Relaxed structures: I41/amd Sn(100) on Im-3m V(110)

4 cells of Sn(100) on 12 of V(110), with [010] along [001]; the film is strained by +2.1% and −0.8% in the plane and −0.6% along its normal. The learned potential PET-MAD placed the film on the substrate, for up to three pairs of terminations. DFT then relaxed up to 6 Å on each side of the interface, with the rest of the substrate held and the rest of the film rigid, and the same atoms of each slab alone.

The interface (Sn32V72), relaxed in r2SCAN+rVV10:
104
Lattice="-3.4397 -4.8645 0 10.3192 -7.2968 0 0 0 34.56" pbc="T T F"
V 4.302 -8.525 6.736
V 6.882 -8.525 6.736
V 0.862 -6.093 6.736
V 3.442 -6.093 6.736
V 6.022 -6.093 6.736
V 8.602 -6.093 6.736
V -2.577 -3.66 6.736
V 0.002 -3.66 6.736
V 2.582 -3.66 6.736
V 5.162 -3.66 6.736
V -0.857 -1.228 6.736
V 1.722 -1.228 6.736
V 6.02 -9.738 8.701
V 2.58 -7.306 8.701
V 5.16 -7.306 8.701
V 7.74 -7.306 8.701
V -0.859 -4.874 8.701
V 1.72 -4.874 8.701
V 4.3 -4.874 8.701
V 6.88 -4.874 8.701
V -1.719 -2.441 8.701
V 0.861 -2.441 8.701
V 3.44 -2.441 8.701
V 0.001 -0.009 8.701
V 4.299 -8.515 10.835
V 6.879 -8.515 10.835
V 0.859 -6.082 10.835
V 3.439 -6.082 10.835
V 6.019 -6.082 10.835
V 8.598 -6.082 10.835
V -2.58 -3.65 10.835
V -0.001 -3.65 10.835
V 2.579 -3.65 10.835
V 5.159 -3.65 10.835
V -0.861 -1.218 10.835
V 1.719 -1.218 10.835
V 6.876 -12.158 12.907
V 6.02 -9.731 12.907
V 8.596 -9.725 12.916
V 0.002 -7.297 12.916
V 2.575 -7.294 12.916
V 5.16 -7.299 12.922
V 7.74 -7.298 12.916
V -0.857 -4.864 12.923
V 1.723 -4.864 12.907
V 4.295 -4.862 12.908
V 6.874 -4.862 12.923
V 0.856 -2.427 12.923
V 7.746 -10.926 15.014
V 4.282 -8.538 15.039
V 6.875 -8.528 15.018
V 9.459 -8.493 15.019
V -1.705 -6.051 15.039
V 0.874 -6.071 15.019
V 3.426 -6.093 15.015
V 5.998 -6.104 15.039
V 8.588 -6.096 15.014
V 5.142 -3.654 15.019
V 0.018 -3.621 15.039
V 2.591 -3.632 15.015
V 5.162 -7.381 17.032
V 6.795 -4.887 17.033
V -0.779 -4.836 17.031
V 0.852 -2.342 17.031
V 6.899 -12.081 17.07
V 5.997 -9.805 17.069
V 8.566 -9.685 17.117
V 0.048 -7.309 17.114
V 2.528 -7.279 17.116
V 7.767 -7.336 17.115
V 4.231 -4.908 17.07
V 1.786 -4.817 17.068
Sn 6.563 -8.51 19.425
Sn 3.942 -6.639 19.429
Sn 0.752 -5.783 19.424
Sn 7.906 -5.793 19.428
Sn -1.885 -3.936 19.429
Sn 5.256 -3.936 19.427
Sn 2.077 -3.089 19.426
Sn -0.556 -1.211 19.427
Sn 7.006 -9.489 22.284
Sn 4.521 -7.499 22.275
Sn 9.297 -7.502 22.281
Sn 1.819 -5.879 22.283
Sn 6.862 -5.506 22.268
Sn -0.886 -4.201 22.277
Sn 4.149 -3.836 22.281
Sn 1.456 -2.209 22.268
Sn 6.131 -8.893 25.217
Sn 3.551 -7.069 25.217
Sn 7.595 -6.281 25.216
Sn 0.971 -5.244 25.217
Sn 5.015 -4.457 25.216
Sn -1.609 -3.42 25.217
Sn 2.435 -2.633 25.216
Sn -0.145 -0.809 25.216
Sn 9.01 -7.287 27.945
Sn 6.43 -5.463 27.945
Sn 3.85 -3.639 27.945
Sn 1.27 -1.815 27.945
Sn 7.262 -9.699 27.95
Sn 4.683 -7.875 27.95
Sn 2.103 -6.051 27.95
Sn -0.477 -4.226 27.95

The strained slab of I41/amd Sn(100) alone (Sn32), relaxed in r2SCAN+rVV10:
32
Lattice="-3.4397 -4.8645 0 10.3192 -7.2968 0 0 0 21.6" pbc="T T F"
Sn 5.98 -8.791 6.606
Sn 3.399 -6.971 6.616
Sn 7.7 -6.358 6.609
Sn 0.822 -5.146 6.615
Sn 5.119 -4.538 6.598
Sn -1.756 -3.321 6.612
Sn 2.541 -2.712 6.602
Sn -0.036 -0.888 6.603
Sn 7.22 -9.659 9.325
Sn 4.642 -7.837 9.327
Sn 9.056 -7.311 9.322
Sn 2.06 -6.015 9.331
Sn 6.472 -5.485 9.321
Sn -0.52 -4.19 9.329
Sn 3.894 -3.663 9.314
Sn 1.314 -1.839 9.321
Sn 6.112 -8.884 12.27
Sn 3.532 -7.06 12.27
Sn 7.576 -6.272 12.268
Sn 0.952 -5.235 12.27
Sn 4.996 -4.448 12.268
Sn -1.628 -3.411 12.27
Sn 2.416 -2.624 12.268
Sn -0.164 -0.8 12.268
Sn 7.244 -9.69 15.002
Sn 4.664 -7.866 15.002
Sn 8.991 -7.278 14.998
Sn 2.084 -6.042 15.002
Sn 6.411 -5.454 14.998
Sn -0.496 -4.218 15.002
Sn 3.831 -3.63 14.998
Sn 1.252 -1.806 14.998
